Relaxed structures: P42/nmc HfO2(001) on Cmc21 SrBi2Ta2O9(100)

5 cells of HfO2(001) on 2 of SrBi2Ta2O9(100), with [2-10] along [01-1]; the film is strained by −1.8% and −2.1% in the plane and +1.1% along its normal. The learned potential PET-MAD placed the film on the substrate, for up to three pairs of terminations. DFT then relaxed up to 6 Å on each side of the interface, with the rest of the substrate held and the rest of the film rigid, and the same atoms of each slab alone.

The strained slab of P42/nmc HfO2(001) alone (35 Hf and 70 O atoms), relaxed in r2SCAN+rVV10:
105
Lattice="5.518 5.5331 0 -5.518 5.5331 0 0 0 32" pbc="T T F"
O -1.036 2.535 7.133
O 3.378 4.748 7.133
O 0.068 5.854 7.133
O -3.243 6.961 7.133
O 1.171 9.174 7.133
Hf 2.828 3.087 8.099
Hf -0.483 4.194 8.099
Hf -3.794 5.301 8.099
Hf 3.931 6.407 8.099
Hf 0.621 7.514 8.099
O 0.069 0.321 9.067
O 1.173 3.641 9.067
O -2.138 4.748 9.067
O 2.276 6.961 9.067
O -1.034 8.068 9.067
O -1.034 2.534 9.766
O 3.38 4.747 9.766
O 0.069 5.854 9.766
O -3.242 6.961 9.766
O 1.173 9.174 9.766
Hf 0.62 1.978 10.765
Hf -2.691 3.084 10.765
Hf 1.723 5.298 10.765
Hf -1.587 6.404 10.765
Hf -0.484 9.724 10.765
O 0.071 0.317 11.786
O 1.174 3.637 11.786
O -2.137 4.744 11.786
O 2.278 6.957 11.786
O -1.033 8.063 11.786
O -1.033 2.53 12.362
O 3.381 4.743 12.362
O 0.071 5.85 12.362
O -3.24 6.957 12.362
O 1.174 9.17 12.362
Hf 2.828 3.084 13.394
Hf -0.483 4.191 13.394
Hf -3.794 5.297 13.394
Hf 3.931 6.404 13.394
Hf 0.62 7.511 13.394
O 0.069 0.318 14.451
O 1.172 3.638 14.451
O -2.139 4.745 14.451
O 2.276 6.958 14.451
O -1.035 8.065 14.451
O -1.034 2.531 14.944
O 3.38 4.744 14.944
O 0.069 5.851 14.944
O -3.242 6.958 14.944
O 1.173 9.171 14.944
Hf 0.62 1.977 16.001
Hf -2.691 3.083 16.001
Hf 1.724 5.297 16.001
Hf -1.587 6.403 16.001
Hf -0.483 9.723 16.001
O 0.07 0.317 17.055
O 1.174 3.637 17.055
O -2.137 4.744 17.055
O 2.277 6.957 17.055
O -1.033 8.063 17.055
O -1.034 2.531 17.549
O 3.38 4.744 17.549
O 0.069 5.851 17.549
O -3.241 6.957 17.549
O 1.173 9.17 17.549
Hf 2.828 3.084 18.603
Hf -0.483 4.191 18.603
Hf -3.794 5.297 18.603
Hf 3.931 6.404 18.603
Hf 0.62 7.511 18.603
O 0.07 0.323 19.639
O 1.174 3.642 19.639
O -2.137 4.749 19.639
O 2.278 6.962 19.639
O -1.033 8.069 19.639
O -1.032 2.534 20.214
O 3.382 4.747 20.214
O 0.071 5.854 20.214
O -3.239 6.961 20.214
O 1.175 9.174 20.214
Hf 0.618 1.971 21.238
Hf -2.693 3.078 21.238
Hf 1.721 5.291 21.238
Hf -1.589 6.397 21.238
Hf -0.486 9.717 21.238
O 0.087 0.306 22.236
O 1.191 3.626 22.236
O -2.12 4.732 22.236
O 2.294 6.945 22.236
O -1.016 8.052 22.236
O -1.015 2.518 22.937
O 3.4 4.731 22.937
O 0.089 5.838 22.937
O -3.222 6.944 22.937
O 1.192 9.158 22.937
Hf 2.842 3.072 23.902
Hf -0.469 4.179 23.902
Hf -3.78 5.285 23.902
Hf 3.946 6.392 23.902
Hf 0.635 7.499 23.902
O 0.084 0.304 24.877
O 1.188 3.624 24.877
O -2.123 4.731 24.877
O 2.291 6.944 24.877
O -1.019 8.051 24.877
